Relaxed structures from a DFT study of one W atom on free-standing pristine monolayer InSe

They can include metastable forms and reference structures, such as a clean host or a free molecule. Learned potentials proposed many of the starting structures, and made any amorphous part.

A slab (In32Se32W, net moment 4 μB), relaxed in r2SCAN+rVV10:
65
Lattice="16.0297 0 0 -8.0149 13.8821 0 0 0 19" pbc="T T F"
Se 2.037 1.137 6.024
Se 13.99 1.136 6.025
Se 4.013 4.631 6.032
Se 12.014 4.631 6.032
Se -0.002 4.668 6.025
Se 8.014 11.56 6.033
Se 6.018 1.149 6.058
Se 10.009 1.149 6.057
Se 8.013 4.624 6.059
Se -2.003 8.11 6.057
Se 2 8.109 6.058
Se 6.007 8.1 6.059
Se 10.02 8.099 6.059
Se -3.999 11.565 6.058
Se -0.001 11.569 6.074
Se 3.994 11.565 6.057
In -0.002 2.314 7.169
In 4.019 2.326 7.324
In 8.014 2.312 7.339
In 12.006 2.326 7.323
In -2.023 5.792 7.323
In 2.02 5.791 7.323
In 6.008 5.783 7.329
In 10.02 5.783 7.329
In -4.008 9.255 7.339
In -0.002 9.255 7.345
In 4.005 9.255 7.339
In 8.014 9.257 7.329
In -6.016 12.709 7.324
In -2.005 12.725 7.345
In 2.002 12.726 7.345
In 6.012 12.706 7.324
In -0.001 2.314 9.937
In 4.017 2.315 10.119
In 8.014 2.313 10.126
In 12.01 2.315 10.118
In -2.011 5.795 10.118
In 2.009 5.794 10.118
In 6.008 5.784 10.117
In 10.019 5.784 10.117
In -4.008 9.256 10.126
In -0.002 9.251 10.131
In 4.005 9.256 10.126
In 8.014 9.256 10.117
In -6.008 12.716 10.119
In -2.009 12.728 10.131
In 2.006 12.728 10.132
In 6.004 12.715 10.118
Se 1.95 1.188 11.409
Se 6.011 1.16 11.408
Se 10.016 1.16 11.409
Se 14.077 1.187 11.408
Se -0.002 4.568 11.408
Se 4.006 4.628 11.397
Se 8.014 4.63 11.392
Se 12.021 4.628 11.397
Se -2.008 8.099 11.409
Se 2.005 8.099 11.408
Se 6.011 8.097 11.392
Se 10.016 8.097 11.392
Se -4.011 11.567 11.408
Se -0.002 11.569 11.401
Se 4.007 11.566 11.409
Se 8.013 11.568 11.397
W -0.004 2.316 12.976

A slab (In32Se32W, net moment 4 μB), relaxed in r2SCAN+rVV10:
65
Lattice="16.0297 0 0 -8.0149 13.8821 0 0 0 19" pbc="T T F"
Se 2.05 1.185 5.999
Se 6.049 1.168 5.998
Se 10.04 1.168 6
Se 14.039 1.185 5.998
Se 8.044 4.645 6.015
Se 0.029 4.663 5.995
Se 4.035 4.657 5.998
Se 12.054 4.656 6
Se -1.973 8.117 6.013
Se 2.032 8.117 6.013
Se 6.032 8.114 6.001
Se 10.057 8.113 6.001
Se -3.963 11.578 5.995
Se 0.029 11.585 6.013
Se 4.022 11.578 5.995
Se 8.044 11.569 5.997
In 0.029 2.338 7.24
In -5.977 12.741 7.239
In 6.036 12.741 7.239
In 4.058 2.345 7.289
In 8.044 2.327 7.283
In 12.032 2.344 7.291
In -1.977 5.803 7.284
In 2.036 5.803 7.283
In 6.037 5.804 7.283
In 10.051 5.804 7.284
In -3.979 9.271 7.283
In 0.029 9.273 7.287
In 4.038 9.271 7.283
In 8.044 9.252 7.291
In -1.973 12.746 7.283
In 2.032 12.746 7.284
In 0.029 2.362 10.034
In -5.956 12.728 10.033
In 6.014 12.728 10.034
In 4.037 2.331 10.096
In 8.044 2.33 10.07
In 12.052 2.331 10.097
In -1.98 5.802 10.072
In 2.039 5.802 10.072
In 6.039 5.802 10.07
In 10.049 5.802 10.071
In -3.981 9.268 10.072
In 0.029 9.272 10.072
In 4.039 9.268 10.072
In 8.044 9.272 10.097
In -1.972 12.749 10.072
In 2.03 12.749 10.072
Se 8.044 4.645 11.343
Se -1.975 8.116 11.348
Se 2.033 8.116 11.347
Se -3.978 11.586 11.349
Se 0.029 11.587 11.347
Se 4.037 11.586 11.35
Se 1.95 1.126 11.413
Se 14.138 1.126 11.413
Se 6.048 1.171 11.36
Se 10.04 1.171 11.36
Se 0.029 4.645 11.35
Se 4.038 4.654 11.36
Se 12.051 4.654 11.36
Se 6.033 8.11 11.359
Se 10.055 8.111 11.359
Se 8.044 11.681 11.412
W 0.031 0.019 13.005

A slab (In32Se32W), relaxed in r2SCAN+rVV10:
65
Lattice="16.0297 0 0 -8.0149 13.8821 0 0 0 19" pbc="T T F"
Se 2.036 1.156 5.815
Se -0.008 4.715 5.766
Se 3.927 11.531 5.767
Se 8.031 11.541 5.815
Se 14.054 1.141 5.868
Se 4.033 4.626 5.937
Se -2.026 8.108 5.889
Se 1.975 8.114 5.852
Se 6.025 8.075 5.937
Se -4.005 11.567 5.879
Se -0.021 11.582 5.889
Se 6.045 1.181 5.984
Se 10.094 1.179 6.032
Se 8.053 4.605 5.971
Se 12.04 4.55 6.033
Se 10.014 8.056 5.984
In 0.036 2.389 7.021
In 5.964 12.656 7.021
In 1.981 5.801 7.114
In 3.981 9.265 7.114
In -6.026 12.733 7.101
In 3.978 2.297 7.177
In -1.98 5.796 7.176
In 6.047 5.763 7.224
In -4.005 9.266 7.187
In -0.02 9.266 7.157
In 8.014 9.288 7.176
In -2.013 12.716 7.187
In 2.004 12.698 7.176
In 8.068 2.306 7.28
In 10.052 5.741 7.28
In 12.136 2.248 7.418
In -0.119 2.677 9.795
In 5.636 12.646 9.795
In 2.02 5.857 9.896
In 3.952 9.204 9.896
In -5.971 12.701 9.888
In 3.862 2.338 9.979
In -2.007 5.834 9.97
In 6.069 5.75 10.011
In -4.035 9.272 9.969
In -0.041 9.278 9.951
In 7.921 9.368 9.979
In -2.033 12.739 9.969
In 1.958 12.702 9.97
In 8.113 2.29 10.067
In 10.088 5.71 10.067
In 12.669 1.939 10.218
W 15.056 0.561 11.242
Se 10.202 1.117 11.223
Se 5.93 1.186 11.215
Se 12.148 4.487 11.223
Se 3.976 4.653 11.227
Se 1.968 8.118 11.223
Se 5.973 8.112 11.228
Se 9.952 8.153 11.216
Se 1.695 1.041 11.273
Se 8.048 4.608 11.344
Se 0.061 4.792 11.264
Se -2.039 8.133 11.256
Se 3.895 11.433 11.264
Se -4.027 11.579 11.251
Se -0.048 11.581 11.256
Se 7.96 11.892 11.273
Se 14.207 1.052 13.234

A slab (In32Se32W), relaxed in r2SCAN+rVV10:
65
Lattice="16.0297 0 0 -8.0149 13.8821 0 0 0 19" pbc="T T F"
Se 14.028 1.154 6.442
Se 2.041 1.157 6.799
Se 6.011 1.159 6.835
Se 9.981 1.155 6.793
Se 4.013 4.63 6.824
Se 8.01 4.63 6.826
Se 0.019 4.66 6.799
Se 12.005 4.659 6.794
Se -2.002 8.086 6.844
Se 2.007 8.095 6.837
Se 6.013 8.092 6.826
Se 10.017 8.096 6.837
Se 3.989 11.536 6.799
Se 8.035 11.536 6.799
Se -4.017 11.574 6.843
Se 0.011 11.573 6.845
In -0.049 2.286 7.921
In 12.07 2.284 7.915
In 6.012 12.779 7.921
In 4.013 2.322 8.107
In 8.011 2.32 8.106
In -2.005 5.754 8.106
In 2.015 5.783 8.108
In 6.011 5.784 8.105
In 10.011 5.782 8.106
In 4.013 9.246 8.108
In 8.011 9.246 8.109
In -4.005 9.256 8.107
In 0 9.255 8.11
In -6.035 12.74 8.109
In -2.003 12.724 8.108
In 2.03 12.742 8.108
W 14.023 1.158 9.499
In 4.009 2.324 10.891
In 8.009 2.323 10.89
In -2.009 5.756 10.89
In 2.01 5.785 10.892
In 6.007 5.786 10.891
In 10.006 5.784 10.89
In 4.009 9.247 10.891
In 8.007 9.248 10.893
In -4.01 9.257 10.891
In -0.004 9.256 10.894
In -6.041 12.742 10.893
In -2.008 12.725 10.892
In 2.026 12.743 10.892
In -0.052 2.287 11.081
In 12.069 2.288 11.079
In 6.006 12.782 11.08
Se 2.038 1.159 12.202
Se 6.008 1.161 12.162
Se 9.979 1.159 12.201
Se 4.009 4.632 12.173
Se 8.006 4.631 12.17
Se 0.013 4.662 12.201
Se 12 4.661 12.203
Se -2.008 8.088 12.156
Se 2.004 8.097 12.165
Se 6.008 8.094 12.174
Se 10.013 8.097 12.163
Se 3.983 11.537 12.201
Se 8.03 11.539 12.202
Se -4.021 11.575 12.156
Se 0.006 11.576 12.155
Se 14.024 1.156 12.558

A slab (In32Se32W, net moment 2 μB), relaxed in r2SCAN+rVV10:
65
Lattice="16.0297 0 0 -8.0149 13.8821 0 0 0 19" pbc="T T F"
Se 2.093 1.209 6.602
Se 13.934 1.209 6.603
Se 8.013 11.464 6.602
Se 6.026 1.16 6.993
Se 10 1.16 6.993
Se 4.016 4.64 6.993
Se 8.013 4.627 6.97
Se 12.01 4.641 6.993
Se -1.993 8.105 6.996
Se 1.989 8.105 6.995
Se 6.004 8.082 6.993
Se 10.023 8.082 6.993
Se -0.002 11.554 6.996
Se -0.002 4.467 7.218
Se -4.149 11.649 7.218
Se 4.145 11.649 7.218
In -0.002 1.88 8.141
In -6.389 12.942 8.141
In 6.385 12.942 8.141
In 3.914 2.261 8.154
In 12.112 2.261 8.154
In 8.013 9.36 8.154
In 8.013 2.331 8.269
In -2.017 5.778 8.261
In 2.014 5.778 8.26
In 6.024 5.776 8.269
In 10.002 5.776 8.269
In -4.021 9.248 8.261
In 4.017 9.248 8.26
In -0.001 9.255 8.29
In -2.005 12.739 8.261
In 2.002 12.739 8.26
W -0.001 0 10.355
In 3.941 2.276 10.969
In 12.086 2.276 10.969
In -2.077 5.851 11.033
In 2.074 5.851 11.033
In -3.987 9.161 11.033
In 3.984 9.16 11.033
In 8.013 9.331 10.969
In -1.912 12.754 11.033
In 1.909 12.754 11.033
In 8.014 2.342 11.053
In -0.001 2.572 11.093
In 6.034 5.771 11.053
In 9.993 5.771 11.053
In -0.001 9.255 11.09
In -5.789 12.597 11.094
In 5.786 12.596 11.094
Se 1.954 1.13 12.319
Se 14.073 1.13 12.319
Se 5.978 1.183 12.292
Se 10.049 1.183 12.292
Se 4.012 4.587 12.292
Se 12.015 4.587 12.292
Se -0.001 4.772 12.324
Se 6.048 8.114 12.292
Se 9.979 8.114 12.292
Se -3.884 11.497 12.326
Se 3.88 11.497 12.325
Se 8.013 11.624 12.32
Se 8.013 4.628 12.371
Se -2.001 8.101 12.398
Se 1.998 8.101 12.398
Se -0.002 11.564 12.398

A slab (In32Se32W), relaxed in r2SCAN+rVV10:
65
Lattice="16.0297 0 0 -8.0149 13.8821 0 0 0 19" pbc="T T F"
Se 8.013 11.342 4.905
Se 5.904 7.918 5.132
Se 10.123 7.918 5.132
Se -3.946 11.451 5.208
Se 3.943 11.451 5.209
Se 2.012 1.023 5.324
Se 14.015 1.023 5.325
Se 8.014 4.517 5.326
Se -1.963 7.977 5.333
Se 1.96 7.977 5.332
Se 5.977 1.11 5.425
Se 10.05 1.11 5.425
Se 3.953 4.487 5.401
Se 12.075 4.487 5.401
Se -0.001 11.516 5.369
Se -0.001 4.463 5.527
In 8.013 9.046 6.26
In -6.096 12.468 6.351
In 6.093 12.468 6.353
In -4.011 9.154 6.511
In 4.008 9.154 6.511
In 5.994 5.697 6.556
In 10.033 5.697 6.556
In -0.001 9.183 6.619
In -2.046 12.637 6.607
In 2.043 12.637 6.608
In -0.001 2.103 6.686
In 3.932 2.19 6.717
In 8.013 2.241 6.67
In 12.095 2.19 6.717
In -2.012 5.712 6.695
In 2.01 5.712 6.695
In 8.014 9.332 9.033
In -6.535 12.108 9.124
In 6.533 12.108 9.126
In 0.001 0.861 9.177
In 6.049 5.81 9.34
In 9.979 5.809 9.34
In -4.047 9.287 9.304
In 4.044 9.287 9.304
In -0.002 9.289 9.399
In -2.126 12.733 9.391
In 2.122 12.733 9.391
In 8.013 2.276 9.452
In 3.901 2.372 9.53
In 12.125 2.371 9.53
In -2.052 5.839 9.478
In 2.05 5.839 9.478
Se 6.12 8.19 10.503
Se 9.908 8.189 10.503
Se -4.319 11.636 10.535
Se 4.315 11.636 10.535
Se -0.002 11.629 10.612
Se 5.956 1.142 10.697
Se 10.07 1.142 10.698
Se 8.014 4.63 10.654
Se 4.075 4.719 10.73
Se 11.953 4.718 10.73
Se -2.063 8.213 10.668
Se 2.06 8.213 10.668
Se -0.001 4.922 10.891
Se 1.9 1.316 11.041
Se 14.126 1.312 11.038
W -0.004 2.65 11.856
Se -0.007 2.768 14.094

A slab (In32Se32W, net moment 2 μB), relaxed in r2SCAN+rVV10:
65
Lattice="16.0297 0 0 -8.0149 13.8821 0 0 0 19" pbc="T T F"
Se 14.03 1.154 6.177
Se 1.948 1.183 7.146
Se 6.014 1.156 7.1
Se 10.081 1.183 7.145
Se -0.002 4.561 7.147
Se 4.016 4.628 7.072
Se 8.013 4.628 7.072
Se 12.03 4.559 7.146
Se -2.001 8.093 7.101
Se 2.008 8.095 7.098
Se 6.014 8.089 7.071
Se 10.021 8.095 7.099
Se -4.007 11.568 7.1
Se 0.005 11.568 7.1
Se 4.065 11.603 7.146
Se 7.965 11.602 7.145
In -0.403 2.078 8.151
In 12.431 2.075 8.152
In 6.016 13.19 8.151
In 3.985 2.318 8.344
In 8.044 2.318 8.344
In -2.001 5.755 8.341
In 2.001 5.758 8.344
In 10.029 5.756 8.344
In 4.029 9.27 8.342
In 7.999 9.27 8.344
In -6.031 12.736 8.34
In 2.029 12.736 8.34
In 6.014 5.782 8.352
In -4.005 9.253 8.367
In 0.004 9.252 8.367
In -2.001 12.723 8.368
W 14.029 1.155 10.393
In 4.083 2.348 11.123
In 7.946 2.348 11.123
In -2.002 5.797 11.119
In 2.075 5.827 11.123
In 6.014 5.782 11.143
In 9.954 5.827 11.123
In 4.005 9.171 11.121
In 8.023 9.172 11.122
In -5.996 12.717 11.118
In 1.993 12.717 11.118
In -4.002 9.255 11.155
In 0 9.254 11.155
In -2.001 12.72 11.155
In 0.171 2.408 11.35
In 6.011 12.53 11.348
In 11.86 2.409 11.354
Se 2.134 1.147 12.45
Se 6.015 1.152 12.446
Se 4.025 4.634 12.443
Se 8.003 4.634 12.443
Se 0.06 4.739 12.448
Se -2.001 8.094 12.436
Se 2.004 8.097 12.446
Se 6.014 8.079 12.442
Se 10.024 8.097 12.445
Se 3.939 11.459 12.448
Se 8.086 11.461 12.447
Se -4.008 11.568 12.436
Se 0.005 11.568 12.436
Se 9.895 1.147 12.451
Se 11.968 4.74 12.452
Se 14.032 1.153 12.823
